Relaxed structures from a DFT study of gaseous SiF3O; name: trifluorosiloxy radical

They can include metastable forms and fragments. An ion may have rearranged or come apart. Learned potentials proposed many of the starting structures.

The neutral form of SiOF3 (3 F, 1 O and 1 Si atoms, doublet), relaxed in ωB97X-D3(BJ):
5
pbc="F F F"
Si -0.005 0.011 0.015
O 1.173 -0.892 -0.719
F 0.425 1.516 0.15
F -0.322 -0.519 1.459
F -1.272 -0.116 -0.904

The cation of SiOF3 (3 F, 1 O and 1 Si atoms, charge +1, triplet), relaxed in ωB97X-D3(BJ):
5
pbc="F F F"
Si -0.184 0.142 0.117
O 1.194 -0.922 -0.76
F 0.56 1.484 0.134
F -0.27 -0.653 1.428
F -1.3 -0.051 -0.919

The anion of SiOF3 (3 F, 1 O and 1 Si atoms, charge -1, singlet), relaxed in ωB97X-D3(BJ):
5
pbc="F F F"
Si 0.098 -0.089 -0.054
O 1.146 -1.047 -0.635
F 0.498 1.484 0.053
F -0.413 -0.368 1.466
F -1.329 0.02 -0.83
